Relaxed crystal structures

SrP2O6 (C2), relaxed in r2SCAN:
{"group": "C2", "cell": {"a": 12.446, "b": 4.132, "c": 5.042, "beta": 100.75}, "sites": [["Sr", "2a", 0, 0, 0], ["P", "4c", 0.3308, 0.1293, 0.5008], ["O", "4c", 0.406, 0.9752, 0.7323], ["O", "4c", 0.3771, 0.3019, 0.2912], ["O", "4c", 0.2596, 0.3806, 0.6444]]}

SrP2O6 (Fdd2), relaxed in r2SCAN:
{"group": "Fdd2", "cell": {"a": 13.835, "b": 17.953, "c": 4.292}, "sites": [["Sr", "8a", 0, 0, 0], ["P", "16b", 0.2976, 0.0422, 0.1027], ["O", "16b", 0.3951, 0.0266, 0.9685], ["O", "16b", 0.2755, 0.1157, 0.239], ["O", "16b", 0.2878, 0.9781, 0.3667]]}

SrP2O6 (Pc), relaxed in r2SCAN:
{"group": "Pc", "cell": {"a": 4.079, "b": 8.24, "c": 7.574, "beta": 105.4}, "sites": [["Sr", "2a", 0.739, 0.2086, 0.479], ["P", "2a", 0.9343, 0.3504, 0.0985], ["P", "2a", 0.3322, 0.176, 0.8981], ["O", "2a", 0.1683, 0.3111, 0.2807], ["O", "2a", 0.7538, 0.5067, 0.065], ["O", "2a", 0.665, 0.1984, 0.0667], ["O", "2a", 0.3977, 0.2106, 0.7175], ["O", "2a", 0.1894, 0.014, 0.9238], ["O", "2a", 0.099, 0.3209, 0.9324]]}

SrP2O6 (C2221), relaxed in r2SCAN:
{"group": "C222_1", "cell": {"a": 12.378, "b": 4.138, "c": 9.936}, "sites": [["Sr", "4b", 0, 0.8745, 0.25], ["P", "4a", 0.3663, 0, 0], ["P", "4a", 0.7041, 0, 0], ["O", "8c", 0.4289, 0.849, 0.1124], ["O", "8c", 0.1467, 0.6737, 0.1084], ["O", "8c", 0.2891, 0.2556, 0.0718]]}

SrP2O6 (C2), relaxed in r2SCAN:
{"group": "C2", "cell": {"a": 4.134, "b": 12.238, "c": 5.14, "beta": 100.63}, "sites": [["Sr", "2b", 0, 0.702, 0.5], ["P", "2a", 0, 0.0684, 0], ["P", "2a", 0, 0.4042, 0], ["O", "4c", 0.896, 0.1312, 0.2193], ["O", "4c", 0.7197, 0.8463, 0.216], ["O", "4c", 0.287, -0.0104, 0.1421]]}

SrP4O11 (P1), relaxed in r2SCAN:
{"group": "P1", "cell": {"a": 7.379, "b": 7.543, "c": 4.699, "alpha": 106.95, "beta": 89.88, "gamma": 75.76}, "sites": [["Sr", "1a", 0.403, 0.591, 0.75], ["P", "1a", 0.0276, 0.0795, 0.9905], ["P", "1a", 0.7749, 0.1014, 0.499], ["P", "1a", 0.0859, 0.4755, 0.2881], ["P", "1a", 0.6994, 0.727, 0.4115], ["O", "1a", -0.0382, 0.043, 0.2858], ["O", "1a", 0.8541, 0.0633, 0.7946], ["O", "1a", 0.0231, 0.2919, 0.0606], ["O", "1a", 0.2009, 0.9363, 0.8538], ["O", "1a", 0.6623, 0.2954, 0.5348], ["O", "1a", 0.6703, 0.9452, 0.378], ["O", "1a", 0.254, 0.503, 1.1523], ["O", "1a", 0.0981, 0.4509, 0.588], ["O", "1a", -0.0897, 0.6413, 0.2629], ["O", "1a", 0.6844, 0.7434, 0.7314], ["O", "1a", 0.5641, 0.6405, 0.2241]]}

SrP4O11 (P2), relaxed in r2SCAN:
{"group": "P2", "cell": {"a": 6.041, "b": 4.269, "c": 8.425, "beta": 103.24}, "sites": [["Sr", "1d", 0.5, 0.96, 0.5], ["P", "2e", -0.0046, 0.0582, 0.1727], ["P", "2e", 0.7102, 0.5432, 0.2483], ["O", "1a", 0, 0.9121, 0], ["O", "2e", 0.2082, 0.1992, 0.2604], ["O", "2e", 0.7847, 0.2871, 0.1273], ["O", "2e", 0.9328, 0.7762, 0.2717], ["O", "2e", 0.7252, 0.397, 0.4112], ["O", "2e", 0.507, 0.7254, 0.1756]]}

SrP4O11 (C2), relaxed in r2SCAN:
{"group": "C2", "cell": {"a": 13.618, "b": 4.755, "c": 7.618, "beta": 104.87}, "sites": [["Sr", "2b", 0, 0.478, 0.5], ["P", "4c", 0.2467, -0.159, 0.1212], ["P", "4c", 0.056, 0.0335, 0.1973], ["O", "2a", 0, 0.1519, 0], ["O", "4c", 0.2353, 0.0374, 0.9488], ["O", "4c", 0.1378, 0.8162, 0.1455], ["O", "4c", 0.3281, -0.0785, 0.2772], ["O", "4c", 0.1092, 0.2718, 0.3049], ["O", "4c", -0.0138, 0.8587, 0.2718]]}

SrP2O6 (Cc), relaxed in r2SCAN:
{"group": "Cc", "cell": {"a": 11.62, "b": 7.486, "c": 8.7, "beta": 137.96}, "sites": [["Sr", "4a", 0.918, 0.6028, 0.316], ["P", "4a", -0.0273, 0.8788, -0.0802], ["P", "4a", 0.7414, 0.0182, -0.057], ["O", "4a", 0.1205, 0.9887, 0.0139], ["O", "4a", 0.9919, 0.7013, 0.0118], ["O", "4a", 0.7281, 0.8426, 0.0114], ["O", "4a", 0.5771, 0.1073, 0.7357], ["O", "4a", 0.868, 1.0153, -0.0739], ["O", "4a", 0.839, 0.1546, 0.15]]}

SrP2O6 (C2), relaxed in r2SCAN:
{"group": "C2", "cell": {"a": 14.384, "b": 4.163, "c": 8.835, "beta": 102.49}, "sites": [["Sr", "4c", 0.1287, 0.38, 0.2479], ["P", "4c", 0.918, -0.0007, 0.1658], ["P", "4c", 0.8395, 0.488, 0.3297], ["O", "4c", 0.0149, 0.8514, 0.1979], ["O", "4c", 0.8815, 0.1681, 0.0177], ["O", "4c", 0.7425, 0.3427, 0.2819], ["O", "4c", 0.8678, 0.6253, 0.4875], ["O", "4c", 0.9227, 0.2491, 0.3076], ["O", "4c", 0.8391, 0.7528, 0.1959]]}
